Relaxed crystal structures

In7P5S3 (R3m), relaxed in r2SCAN+rVV10:
{"group": "R3m", "cell": {"a": 8.222, "c": 19.948}, "sites": [["In", "9b", 0.4979, 0.5021, 0], ["In", "3a", 0, 0, 0.4968], ["In", "9b", 0.5121, 0.4879, 0.4962], ["P", "3a", 0, 0, 0.104], ["P", "9b", 0.502, 0.498, 0.1266], ["P", "3a", 0, 0, 0.6235], ["S", "9b", 0.1648, 0.8352, 0.9573]]}

Ba4P2S (I-42d), relaxed in r2SCAN+rVV10:
{"group": "I-42d", "cell": {"a": 9.686, "c": 9.656}, "sites": [["Ba", "16e", 0.0693, 0.3177, 0.9396], ["P", "8d", 0.3726, 0.25, 0.125], ["S", "4a", 0, 0, 0]]}

In8P6S3 (Imm2), relaxed in r2SCAN+rVV10:
{"group": "Imm2", "cell": {"a": 12.339, "b": 4.114, "c": 17.454}, "sites": [["In", "2a", 0, 0, 0.333], ["In", "2a", 0, 0, 0.6664], ["In", "4c", 0.3324, 0, 0.0001], ["In", "4c", 0.3291, 0, 0.3346], ["In", "4c", 0.347, 0, 0.6627], ["S", "2b", 0, 0.5, 0.0763], ["S", "4c", 0.1613, 0, 0.92], ["P", "2b", 0, 0.5, 0.417], ["P", "2b", 0, 0.5, 0.7536], ["P", "4c", 0.1716, 0, 0.5841], ["P", "4c", 0.1654, 0, 0.2488]]}

In12P10S3 (R3), relaxed in r2SCAN+rVV10:
{"group": "R3", "cell": {"a": 14.879, "c": 10.062}, "sites": [["In", "9b", 0.0751, 0.3063, -0.0021], ["In", "9b", 0.1678, 0.6214, 0.9942], ["In", "9b", 0.3068, 0.2297, -0.005], ["In", "9b", 0.5382, 0.1515, 1], ["P", "3a", 0, 0, 0.2093], ["P", "9b", 0.0769, 0.3044, 0.25], ["P", "9b", 0.1543, 0.6142, 0.2491], ["P", "9b", 0.3077, 0.2296, 0.2469], ["S", "9b", 0.5423, 0.1592, 0.2506]]}

Zn4P2S (P42/nmc), relaxed in r2SCAN+rVV10:
{"group": "P4_2/nmc", "origin": 1, "cell": {"a": 3.953, "c": 16.422}, "sites": [["Zn", "4d", 0, 0.5, 0.0775], ["Zn", "4d", 0, 0.5, 0.264], ["P", "4c", 0, 0, 0.3388], ["S", "2a", 0, 0, 0]]}

Zn4P2S (P43212), relaxed in r2SCAN+rVV10:
{"group": "P4_32_12", "cell": {"a": 3.976, "c": 32.88}, "sites": [["Zn", "8b", -0.0001, 0.35, 0.3608], ["Zn", "8b", 0.0007, 0.4833, 0.4612], ["P", "8b", -0.0001, 0.0048, 0.9203], ["S", "4a", 0.4993, 0.4993, 0]]}

Zn11P6S2 (I-43m), relaxed in r2SCAN+rVV10:
{"group": "I-43m", "cell": {"a": 11.134}, "sites": [["Zn", "2a", 0, 0, 0], ["Zn", "6b", 0, 0.5, 0.5], ["Zn", "12d", 0.25, 0.5, 0], ["Zn", "24g", 0.2432, 0.2432, -0.0048], ["P", "24g", 0.1282, 0.1282, 0.3724], ["S", "8c", 0.8795, 0.8795, 0.8795]]}

In13P11S3 (P3), relaxed in r2SCAN+rVV10:
{"group": "P3", "cell": {"a": 10.919, "c": 6.754}, "sites": [["In", "3d", 0.1455, 0.4254, 0], ["In", "3d", 0.4296, 0.2906, -0.0016], ["In", "1b", "1/3", "2/3", 0.4964], ["In", "3d", 0.4753, 0.0945, 0.4926], ["In", "3d", 0.776, 0.9562, 0.5006], ["P", "1a", 0, 0, 0.3398], ["P", "3d", 0.145, 0.4252, 0.3761], ["P", "3d", 0.4253, 0.2858, 0.3748], ["P", "1b", "1/3", "2/3", 0.8734], ["P", "3d", 0.4703, 0.0941, 0.8707], ["S", "3d", 0.7678, 0.956, 0.8786]]}

In13P11S3 (P3), relaxed in r2SCAN:
{"group": "P3", "cell": {"a": 10.979, "c": 6.784}, "sites": [["In", "3d", 0.1452, 0.4267, 0], ["In", "3d", 0.431, 0.2917, -0.0013], ["In", "1b", "1/3", "2/3", 0.4961], ["In", "3d", 0.4752, 0.0946, 0.4929], ["In", "3d", 0.7746, 0.9558, 0.4999], ["P", "1a", 0, 0, 0.3465], ["P", "3d", 0.1447, 0.4256, 0.3758], ["P", "3d", 0.4259, 0.2862, 0.3748], ["P", "1b", "1/3", "2/3", 0.873], ["P", "3d", 0.4699, 0.0947, 0.8708], ["S", "3d", 0.7624, 0.9547, 0.8771]]}

RhPS (Pca21), relaxed in r2SCAN+rVV10:
{"group": "Pca2_1", "cell": {"a": 5.646, "b": 5.681, "c": 5.627}, "sites": [["Rh", "4a", 1.0087, 0.2414, 0], ["P", "4a", 0.6097, 0.8658, 0.6132], ["S", "4a", 0.3901, 0.6427, 0.3953]]}

In13P11S3 (Cc), relaxed in r2SCAN+rVV10:
{"group": "Cc", "cell": {"a": 13.7, "b": 28.915, "c": 7.16, "beta": 100.01}, "sites": [["In", "4a", 0.0078, 0.1019, 0.0064], ["In", "4a", 0.0014, 0.2489, 0.0034], ["In", "4a", -0.0032, 0.393, -0.0021], ["In", "4a", -0.0072, 0.5359, -0.0053], ["In", "4a", 0, 0.6789, 0], ["In", "4a", 0.0035, 0.8234, 0.004], ["In", "4a", 0.7475, 0.9655, 0.2433], ["In", "4a", 0.7503, 0.1046, 0.2476], ["In", "4a", 0.752, 0.248, 0.2531], ["In", "4a", 0.7473, 0.3925, 0.2489], ["In", "4a", 0.7349, 0.5355, 0.2441], ["In", "4a", 0.7505, 0.6792, 0.2526], ["In", "4a", 0.7512, 0.8238, 0.2534], ["S", "4a", 0.818, 0.9658, 0.9384], ["P", "4a", 0.8175, 0.1039, 0.9369], ["P", "4a", 0.8133, 0.2485, 0.9383], ["P", "4a", 0.8087, 0.3936, 0.9348], ["P", "4a", 0.8049, 0.5353, 0.9354], ["P", "4a", 0.8117, 0.6794, 0.9374], ["P", "4a", 0.8149, 0.8245, 0.9404], ["S", "4a", 0.0556, 0.9672, 0.6863], ["S", "4a", 0.0606, 0.1041, 0.6828], ["P", "4a", 0.0637, 0.2494, 0.689], ["P", "4a", 0.0619, 0.3935, 0.686], ["P", "4a", 0.0599, 0.535, 0.6843], ["P", "4a", 0.0629, 0.6783, 0.6868], ["P", "4a", 0.0629, 0.8235, 0.6872]]}

In13P11S3 (P3), relaxed in r2SCAN+rVV10:
{"group": "P3", "cell": {"a": 10.895, "c": 13.505}, "sites": [["In", "1a", 0, 0, 0], ["In", "3d", 0.1261, 0.4309, 0.0055], ["In", "1c", "2/3", "1/3", 0.0446], ["In", "1b", "1/3", "2/3", 0.2484], ["In", "3d", 0.4807, 0.1045, 0.2604], ["In", "3d", 0.7589, 0.9649, 0.2389], ["In", "1a", 0, 0, 0.4965], ["In", "3d", 0.1452, 0.4259, 0.5013], ["In", "3d", 0.4261, 0.2858, 0.5077], ["In", "1b", "1/3", "2/3", 0.7537], ["In", "3d", 0.4768, 0.0952, 0.7568], ["In", "3d", 0.7622, 0.9493, 0.7568], ["P", "1a", 0, 0, 0.1858], ["P", "3d", 0.1366, 0.4248, 0.1918], ["P", "3d", 0.4471, 0.2921, 0.1753], ["P", "1b", "1/3", "2/3", 0.4385], ["P", "3d", 0.4758, 0.0956, 0.4473], ["P", "3d", 0.7622, 0.9561, 0.4319], ["P", "1a", 0, 0, 0.6895], ["P", "3d", 0.1424, 0.4283, 0.6915], ["P", "3d", 0.426, 0.285, 0.6964], ["P", "1b", "1/3", "2/3", 0.9415], ["S", "3d", 0.4723, 0.1125, 0.9395], ["S", "3d", 0.7572, 0.9408, 0.943]]}

In12P10S3 (Cc), relaxed in r2SCAN+rVV10:
{"group": "Cc", "cell": {"a": 7.166, "b": 53.45, "c": 7.152, "beta": 109.28}, "sites": [["In", "4a", -0.003, 0.053, -0.0037], ["In", "4a", -0.0004, 0.1324, 0.0004], ["In", "4a", -0.0003, 0.2108, -0.0001], ["In", "4a", -0.0006, 0.2891, -0.0002], ["In", "4a", -0.0014, 0.3673, -0.0003], ["In", "4a", 0.0087, 0.4445, -0.0033], ["In", "4a", 0.039, 0.5182, 0.0005], ["In", "4a", 0.0017, 0.5939, 0.0018], ["In", "4a", 0, 0.672, 0], ["In", "4a", -0.0004, 0.7502, -0.0002], ["In", "4a", -0.001, 0.8285, -0.0003], ["In", "4a", -0.0013, 0.9067, -0.0025], ["S", "4a", 0.8933, 0.9845, 0.6214], ["S", "4a", 0.8811, 0.0542, 0.6183], ["P", "4a", 0.8747, 0.1323, 0.6237], ["P", "4a", 0.8751, 0.2107, 0.6237], ["P", "4a", 0.8753, 0.2889, 0.6237], ["P", "4a", 0.8753, 0.367, 0.6237], ["P", "4a", 0.8767, 0.4454, 0.6193], ["S", "4a", 0.8821, 0.5179, 0.6237], ["P", "4a", 0.8752, 0.5935, 0.6249], ["P", "4a", 0.8748, 0.6718, 0.6239], ["P", "4a", 0.8752, 0.75, 0.6237], ["P", "4a", 0.8755, 0.8283, 0.6235], ["P", "4a", 0.8772, 0.9071, 0.6212]]}

In12P10S3 (Cmc21), relaxed in r2SCAN+rVV10:
{"group": "Cmc2_1", "cell": {"a": 53.41, "b": 7.162, "c": 6.779}, "sites": [["In", "8b", 0.0743, 0.3317, 0], ["In", "8b", 0.1524, 0.3328, -0.0006], ["In", "8b", 0.2305, 0.3334, -0.0005], ["In", "8b", 0.3085, 0.3333, -0.0005], ["In", "8b", 0.3867, 0.3316, -0.0011], ["In", "8b", 0.4645, 0.3357, 0.0075], ["S", "4a", 0, 0.3227, 0.3676], ["P", "8b", 0.0741, 0.3327, 0.3766], ["P", "8b", 0.1525, 0.3327, 0.3748], ["P", "8b", 0.2305, 0.3322, 0.375], ["P", "8b", 0.3086, 0.3324, 0.3749], ["P", "8b", 0.3867, 0.3334, 0.3748], ["S", "8b", 0.4644, 0.3318, 0.3815]]}
